Relaxed point defects in Y5In4 (Pnma)

Each is one defect in a periodic cell, named by the atoms that it adds and removes. Nearby atoms may have rearranged, and its site needn't be the most stable one. Unless it was free, the lattice is the bulk crystal's, which may come from another functional.

One Y vacancy (In32Y39), relaxed in r2SCAN:
71
Lattice="-7.8921 0 8.3012 0 0 16.6024 -15.7842 15.7922 16.6024" pbc="T T T"
In -2.631 0.721 3.856
Y -3.949 1.473 6.869
Y -6.613 3.948 8.247
In -6.548 0.665 8.569
Y -5.31 1.931 11.078
In -7.659 3.948 11.515
In -2.598 0.635 12.162
In -10.523 7.175 12.157
Y -10.485 3.948 12.603
In -5.675 3.948 13.671
Y -10.5 9.813 13.832
Y -7.96 1.496 14.022
Y -7.96 6.4 14.022
Y -4.041 1.456 15.015
Y -11.841 6.422 15.17
In -9.51 3.948 15.522
In -12.061 11.844 15.657
In -9.232 8.487 16.33
In -6.615 3.948 16.592
In -6.48 0.575 16.935
In -14.44 7.231 16.87
In -11.542 3.948 17.6
In -14.076 11.844 17.72
Y -9.084 2.013 18.081
Y -9.084 5.882 18.081
Y -11.762 9.388 18.12
Y -15.711 9.385 19.216
Y -15.711 14.303 19.216
Y -5.289 2.066 19.304
Y -13.202 5.964 19.379
In -18.031 11.844 19.607
In -7.698 3.948 20.185
In -10.49 7.261 20.464
Y -13.132 11.844 20.695
Y -10.629 3.948 20.828
In -13.176 8.563 21.009
In -16.037 11.844 21.667
In -5.506 3.948 21.939
Y -18.392 13.875 22.133
Y -10.496 9.861 22.16
Y -7.992 1.437 22.282
Y -7.992 6.459 22.282
Y -11.933 6.44 23.316
Y -14.457 9.853 23.455
Y -14.457 13.834 23.455
In -9.717 3.948 23.807
In -12.08 11.844 23.985
In -9.24 8.539 24.642
In -17.124 15.201 24.631
Y -17.061 11.844 24.948
In -14.372 7.321 25.236
In -14.087 11.844 26.038
Y -9.255 1.985 26.277
Y -9.255 5.911 26.277
Y -19.654 14.3 26.421
Y -11.738 9.355 26.459
Y -13.181 5.83 27.606
Y -15.73 9.369 27.566
Y -15.73 14.319 27.566
In -18.037 11.844 27.91
Y -13.113 11.844 29.002
In -13.192 8.471 29.317
In -21.068 15.125 29.31
In -16.016 11.844 29.971
Y -18.388 13.827 30.461
Y -14.436 9.838 31.775
Y -14.436 13.85 31.775
In -17.133 15.149 32.943
Y -17.067 11.844 33.244
Y -19.63 14.333 34.76
In -21.084 15.217 37.618

One In vacancy (In31Y40), relaxed in r2SCAN:
71
Lattice="-7.8921 0 8.3012 0 0 16.6024 -15.7842 15.7922 16.6024" pbc="T T T"
In -2.485 0.677 3.848
Y -3.964 1.493 6.74
Y -6.601 3.948 8.113
In -6.539 0.681 8.558
Y -5.465 2.005 11.083
In -10.378 7.219 12.15
In -2.697 0.683 12.186
Y -10.262 3.948 12.442
In -5.93 3.948 13.534
Y -10.49 9.826 13.867
Y -7.963 1.362 14.137
Y -7.963 6.534 14.137
Y -11.856 6.403 15.041
Y -4.074 1.478 15.085
In -9.602 3.948 15.494
In -12.081 11.844 15.667
In -9.248 8.558 16.385
Y -6.605 3.948 16.567
In -6.528 0.615 16.939
In -14.431 7.215 16.859
In -11.652 3.948 17.595
In -14.089 11.844 17.729
Y -9.226 1.958 18.051
Y -9.226 5.938 18.051
Y -11.792 9.373 18.136
Y -15.73 9.374 19.206
Y -15.73 14.315 19.206
Y -5.21 1.986 19.35
Y -13.357 5.891 19.384
In -18.012 11.844 19.605
In -7.663 3.948 19.891
In -10.589 7.213 20.487
Y -13.144 11.844 20.703
Y -10.694 3.948 20.781
In -13.227 8.535 21.018
In -16.036 11.844 21.69
In -5.491 3.948 21.839
Y -10.509 9.858 22.125
Y -7.991 1.488 22.209
Y -7.991 6.408 22.209
Y -18.382 13.862 22.169
Y -11.966 6.418 23.387
Y -14.451 9.864 23.512
Y -14.451 13.824 23.512
In -9.614 3.948 23.684
In -12.073 11.844 23.974
In -9.25 8.558 24.584
In -17.14 15.13 24.687
Y -17.082 11.844 24.96
In -14.42 7.281 25.24
In -11.566 3.948 25.797
In -14.082 11.844 26.05
Y -9.222 1.934 26.184
Y -9.222 5.962 26.184
Y -11.755 9.385 26.439
Y -19.684 14.315 26.437
Y -15.702 9.395 27.54
Y -15.702 14.294 27.54
Y -13.102 5.91 27.651
In -18.053 11.844 27.914
Y -13.093 11.844 29.01
In -13.149 8.523 29.317
In -21.119 15.154 29.319
In -16.004 11.844 29.953
Y -18.402 13.83 30.426
Y -14.442 9.827 31.786
Y -14.442 13.861 31.786
In -17.143 15.131 32.885
Y -17.061 11.844 33.229
Y -19.647 14.303 34.74
In -21.041 15.165 37.619
